Relaxed structures: Immm Sr2PdO3(001) on P21/c SrNb2O6(010)

6 cells of Sr2PdO3(001) on 1 of SrNb2O6(010), with [010] along [100]; the film is strained by +4.2% and −3.7% in the plane and +0.5% along its normal. The learned potential PET-MAD placed the film on the substrate, for up to three pairs of terminations. DFT then relaxed up to 6 Å on each side of the interface, with the rest of the substrate held and the rest of the film rigid, and the same atoms of each slab alone.

The interface (28 Nb, 156 O, 24 Pd and 62 Sr atoms), relaxed in r2SCAN+rVV10:
270
Lattice="7.6884 0 0 0.068 11.0025 0 0 0 57.6" pbc="T T F"
O 0.099 0.201 6.834
O 3.734 0.201 6.839
O 5.832 9.204 7.18
O 0.255 3.302 7.281
O 3.609 3.3 7.269
O 1.987 9.255 7.722
Nb 4.014 9.541 7.831
Nb 7.737 9.536 7.836
Nb 3.827 1.713 8.049
Nb 0.029 1.71 8.051
Sr 5.801 6.055 8.058
O 5.772 1.583 8.16
Sr 1.95 4.874 8.299
O 1.931 1.407 8.641
O 4.091 7.686 8.629
O 7.527 7.682 8.624
O 4.181 10.475 9.358
O 7.539 10.477 9.356
O 4.127 5.146 9.517
O 7.457 5.14 9.525
O 4.099 2.285 10.047
O 1.95 6.826 10.015
O 7.466 2.269 10.056
Nb 3.752 7.103 10.549
O 1.949 3.935 10.637
Nb 7.729 7.112 10.57
Sr 2.001 10.733 10.613
O 5.804 7.087 10.734
Sr 5.778 0.515 10.937
Nb 0.078 3.896 10.943
Nb 4.008 3.913 10.97
O 0.438 8.676 11.534
O 5.802 4.04 11.562
O 3.497 8.668 11.551
O 0.259 5.815 11.983
O 3.66 5.803 11.983
O 3.586 0.286 12.345
O 0.265 0.287 12.351
O 0.396 3.179 12.818
O 3.467 3.17 12.789
O 5.842 9.581 12.777
O 5.764 1.617 13.388
Sr 5.804 5.926 13.375
Nb 0.148 9.415 13.42
Nb 4.077 9.429 13.38
Nb 7.609 1.587 13.726
Nb 3.679 1.573 13.766
Sr 1.952 5.076 13.771
O 1.992 9.386 13.758
O 7.36 7.824 14.328
O 1.915 1.422 14.368
O 4.289 7.832 14.357
O 4.171 10.717 14.8
O 7.491 10.716 14.795
O 4.137 5.216 15.138
O 7.457 5.214 15.144
O 4.255 2.331 15.582
O 7.326 2.322 15.611
O 1.949 6.923 15.57
O 1.958 3.885 16.181
Nb 3.713 7.074 16.173
Nb 7.643 7.088 16.213
Sr 1.986 10.578 16.168
Nb 0.114 3.914 16.519
Sr 5.77 0.425 16.564
Nb 4.043 3.928 16.559
O 5.798 7.118 16.551
O 0.43 8.68 17.121
O 5.808 4.079 17.161
O 3.501 8.671 17.15
O 0.299 5.788 17.588
O 3.62 5.787 17.593
O 0.265 0.287 17.937
O 3.586 0.286 17.932
O 0.396 3.179 18.404
O 3.467 3.17 18.375
O 5.842 9.581 18.364
O 5.764 1.617 18.974
Sr 5.804 5.926 18.961
Nb 0.148 9.415 19.006
Nb 4.077 9.429 18.966
Nb 7.609 1.587 19.312
O 1.992 9.386 19.344
Nb 3.679 1.573 19.352
Sr 1.952 5.076 19.357
O 4.289 7.832 19.943
O 7.36 7.824 19.914
O 1.915 1.422 19.955
O 4.171 10.717 20.387
O 7.491 10.716 20.381
O 4.11 5.202 20.759
O 7.476 5.198 20.765
O 1.946 6.908 21.138
O 4.232 2.329 21.181
O 7.338 2.321 21.202
Nb 3.71 7.069 21.722
Nb 7.653 7.089 21.768
Sr 1.982 10.694 21.827
O 1.952 3.85 21.88
O 5.804 7.098 22.136
Sr 5.77 0.452 22.171
Nb 0.059 3.881 22.179
Nb 3.963 3.887 22.199
O 0.434 8.733 22.61
O 3.497 8.727 22.622
O 5.796 4.067 22.709
O 0.317 5.816 23.175
O 3.603 5.817 23.185
O 0.227 0.506 23.54
O 3.626 0.503 23.536
O 5.831 9.619 23.903
O 0.293 3.318 24.119
O 3.575 3.308 24.11
Sr 5.809 5.903 24.365
Nb 4.003 9.296 24.496
Nb 7.744 9.288 24.52
Sr 1.955 5.082 24.813
O 1.986 9.318 24.846
O 5.768 1.907 24.996
Nb 0.015 1.569 25.092
Nb 3.828 1.565 25.093
O 4.337 7.687 25.246
O 7.335 7.678 25.236
O 1.924 1.669 25.571
O 4.155 10.694 25.822
O 7.494 10.698 25.816
O 4.008 1.918 27.168
O 7.53 1.917 27.168
O 0.195 5.228 27.235
O 3.665 5.209 27.229
Sr 1.989 10.561 27.285
Sr 5.771 3.723 27.43
Sr 5.827 7.513 27.446
Sr 1.967 7.183 27.541
Sr 1.926 3.317 27.632
Sr 5.832 10.943 27.563
O 0.155 8.896 27.662
O 3.796 8.877 27.666
O 5.782 5.791 29.15
O 1.923 1.134 29.201
Pd 3.86 1.669 29.34
Pd 7.676 1.668 29.339
Pd 3.849 5.287 29.333
Pd 7.716 5.29 29.333
O 5.768 2.219 29.352
O 5.819 9.403 29.409
O 1.938 4.817 29.573
O 1.974 8.418 29.647
Pd 0.068 8.95 29.615
Pd 3.88 8.95 29.615
Sr 5.779 3.571 31.337
Sr 5.799 7.189 31.322
Sr 1.98 10.641 31.319
O 0.025 1.596 31.391
O 3.82 1.596 31.391
Sr 1.928 3.306 31.378
O 3.942 5.283 31.445
O 7.631 5.277 31.448
Sr 1.946 6.898 31.409
Sr 5.824 10.825 31.386
O 3.949 8.995 31.661
O 7.686 8.98 31.659
O 1.934 3.456 33.82
O 5.778 3.456 33.82
O 1.956 7.124 33.82
O 5.801 7.124 33.82
O 1.979 10.791 33.82
O 5.823 10.791 33.82
Sr 3.844 1.564 33.992
Sr 7.688 1.564 33.992
Sr 3.866 5.231 33.992
Sr 7.711 5.231 33.992
Sr 3.889 8.899 33.992
Sr 7.733 8.899 33.992
O 3.854 3.216 35.894
O 7.698 3.216 35.894
Pd 1.932 3.499 35.883
Pd 5.777 3.499 35.883
O 3.876 6.884 35.894
O 7.72 6.884 35.894
Pd 1.955 7.167 35.883
Pd 5.799 7.167 35.883
O 3.899 10.551 35.894
O 7.743 10.551 35.894
Pd 1.978 10.835 35.883
Pd 5.822 10.835 35.883
Sr 3.841 1.56 37.775
Sr 7.686 1.56 37.775
Sr 3.864 5.228 37.775
Sr 7.708 5.228 37.775
Sr 3.887 8.895 37.775
Sr 7.731 8.895 37.775
O 1.933 3.457 37.947
O 5.777 3.457 37.947
O 1.956 7.125 37.947
O 5.8 7.125 37.947
O 1.979 10.792 37.947
O 5.823 10.792 37.947
O 3.845 1.623 40.24
O 7.689 1.623 40.24
O 3.867 5.29 40.24
O 7.711 5.29 40.24
O 3.89 8.958 40.24
O 7.734 8.958 40.24
Sr 1.933 3.397 40.412
Sr 5.777 3.397 40.412
Sr 1.956 7.065 40.412
Sr 5.8 7.065 40.412
Sr 1.978 10.732 40.412
Sr 5.823 10.732 40.412
O 1.92 1.382 42.313
O 5.764 1.382 42.313
Pd 3.843 1.666 42.302
Pd 7.687 1.666 42.302
O 1.943 5.05 42.313
O 5.787 5.05 42.313
Pd 3.866 5.333 42.302
Pd 7.71 5.333 42.302
O 1.966 8.717 42.313
O 5.81 8.717 42.313
Pd 3.889 9.001 42.302
Pd 7.733 9.001 42.302
Sr 1.931 3.394 44.194
Sr 5.775 3.394 44.194
Sr 1.953 7.062 44.194
Sr 5.798 7.062 44.194
Sr 1.976 10.729 44.194
Sr 5.82 10.729 44.194
O 3.844 1.624 44.367
O 7.688 1.624 44.367
O 3.867 5.291 44.367
O 7.711 5.291 44.367
O 3.889 8.959 44.367
O 7.734 8.959 44.367
O 1.937 3.458 46.649
O 5.781 3.458 46.649
O 1.96 7.125 46.649
O 5.804 7.125 46.649
O 1.982 10.793 46.649
O 5.827 10.793 46.649
Sr 3.839 1.558 46.824
Sr 7.683 1.558 46.824
Sr 3.862 5.226 46.824
Sr 7.706 5.226 46.824
Sr 3.885 8.893 46.824
Sr 7.729 8.893 46.824
Pd 1.935 3.495 48.714
Pd 5.779 3.495 48.714
Pd 1.957 7.163 48.714
Pd 5.801 7.163 48.714
Pd 1.98 10.83 48.714
Pd 5.824 10.83 48.714
O 3.856 3.196 48.751
O 7.7 3.196 48.751
O 3.879 6.864 48.751
O 7.723 6.864 48.751
O 3.902 10.531 48.751
O 7.746 10.531 48.751
Sr 3.841 1.568 50.61
Sr 7.686 1.568 50.61
Sr 3.864 5.235 50.61
Sr 7.708 5.235 50.61
Sr 3.887 8.903 50.61
Sr 7.731 8.903 50.61
O 1.936 3.481 50.764
O 5.78 3.481 50.764
O 1.959 7.148 50.764
O 5.803 7.148 50.764
O 1.982 10.816 50.764
O 5.826 10.816 50.764

The strained slab of Immm Sr2PdO3(001) alone (72 O, 24 Pd and 48 Sr atoms), relaxed in r2SCAN+rVV10:
144
Lattice="7.6884 0 0 0.068 11.0025 0 0 0 38.4" pbc="T T F"
O 0.013 1.617 7.505
O 3.843 1.621 7.505
O 0.032 5.286 7.505
O 3.866 5.289 7.505
O 0.056 8.954 7.505
O 3.888 8.956 7.505
Sr 1.933 3.314 7.637
Sr 5.782 3.608 7.635
Sr 1.956 6.982 7.637
Sr 5.805 7.275 7.635
Sr 1.98 10.651 7.636
Sr 5.83 10.942 7.635
O 1.928 1.086 9.542
O 5.772 2.146 9.516
O 1.949 4.754 9.541
O 5.793 5.814 9.518
O 1.972 8.42 9.541
O 5.816 9.481 9.518
Pd 3.849 1.619 9.563
Pd 7.695 1.618 9.563
Pd 3.871 5.287 9.563
Pd 7.716 5.286 9.563
Pd 3.893 8.954 9.563
Pd 7.739 8.954 9.563
Sr 1.937 3.322 11.499
Sr 5.785 3.56 11.495
Sr 1.959 6.989 11.499
Sr 5.808 7.228 11.495
Sr 1.98 10.657 11.499
Sr 5.829 10.896 11.495
O 3.856 1.619 11.643
O 7.689 1.617 11.643
O 3.877 5.284 11.643
O 7.711 5.284 11.643
O 3.9 8.952 11.643
O 7.734 8.952 11.643
O 1.939 3.473 13.944
O 5.783 3.473 13.944
O 1.962 7.141 13.944
O 5.806 7.141 13.944
O 1.984 10.808 13.944
O 5.829 10.808 13.944
Sr 3.849 1.58 14.116
Sr 7.693 1.58 14.116
Sr 3.872 5.248 14.116
Sr 7.716 5.248 14.116
Sr 3.894 8.915 14.116
Sr 7.739 8.915 14.116
O 3.859 3.233 16.017
O 7.703 3.233 16.017
Pd 1.938 3.516 16.006
Pd 5.782 3.516 16.006
O 3.882 6.9 16.017
O 7.726 6.9 16.017
Pd 1.96 7.184 16.006
Pd 5.805 7.184 16.006
O 3.904 10.568 16.017
O 7.748 10.568 16.017
Pd 1.983 10.851 16.006
Pd 5.827 10.851 16.006
Sr 3.847 1.577 17.898
Sr 7.691 1.577 17.898
Sr 3.869 5.245 17.898
Sr 7.713 5.245 17.898
Sr 3.892 8.912 17.898
Sr 7.736 8.912 17.898
O 1.939 3.474 18.071
O 5.783 3.474 18.071
O 1.961 7.142 18.071
O 5.806 7.142 18.071
O 1.984 10.809 18.071
O 5.828 10.809 18.071
O 3.85 1.639 20.364
O 7.694 1.639 20.364
O 3.873 5.307 20.364
O 7.717 5.307 20.364
O 3.895 8.974 20.364
O 7.739 8.974 20.364
Sr 1.938 3.414 20.535
Sr 5.783 3.414 20.535
Sr 1.961 7.082 20.535
Sr 5.805 7.082 20.535
Sr 1.984 10.749 20.535
Sr 5.828 10.749 20.535
O 1.926 1.399 22.437
O 5.77 1.399 22.437
Pd 3.849 1.683 22.426
Pd 7.693 1.683 22.426
O 1.948 5.067 22.437
O 5.792 5.067 22.437
Pd 3.871 5.35 22.426
Pd 7.715 5.35 22.426
O 1.971 8.734 22.437
O 5.815 8.734 22.437
Pd 3.894 9.018 22.426
Pd 7.738 9.018 22.426
Sr 1.936 3.411 24.318
Sr 5.78 3.411 24.318
Sr 1.959 7.078 24.318
Sr 5.803 7.078 24.318
Sr 1.981 10.746 24.318
Sr 5.825 10.746 24.318
O 3.849 1.64 24.491
O 7.694 1.64 24.491
O 3.872 5.308 24.491
O 7.716 5.308 24.491
O 3.895 8.975 24.491
O 7.739 8.975 24.491
O 1.942 3.474 26.773
O 5.787 3.474 26.773
O 1.965 7.142 26.773
O 5.809 7.142 26.773
O 1.988 10.809 26.773
O 5.832 10.809 26.773
Sr 3.845 1.575 26.948
Sr 7.689 1.575 26.948
Sr 3.867 5.243 26.948
Sr 7.712 5.243 26.948
Sr 3.89 8.91 26.948
Sr 7.734 8.91 26.948
Pd 1.94 3.512 28.838
Pd 5.784 3.512 28.838
Pd 1.962 7.18 28.838
Pd 5.807 7.18 28.838
Pd 1.985 10.847 28.838
Pd 5.829 10.847 28.838
O 3.862 3.213 28.875
O 7.706 3.213 28.875
O 3.884 6.88 28.875
O 7.728 6.88 28.875
O 3.907 10.548 28.875
O 7.751 10.548 28.875
Sr 3.847 1.585 30.734
Sr 7.691 1.585 30.734
Sr 3.869 5.252 30.734
Sr 7.713 5.252 30.734
Sr 3.892 8.92 30.734
Sr 7.736 8.92 30.734
O 1.942 3.498 30.887
O 5.786 3.498 30.887
O 1.964 7.165 30.887
O 5.808 7.165 30.887
O 1.987 10.833 30.887
O 5.831 10.833 30.887
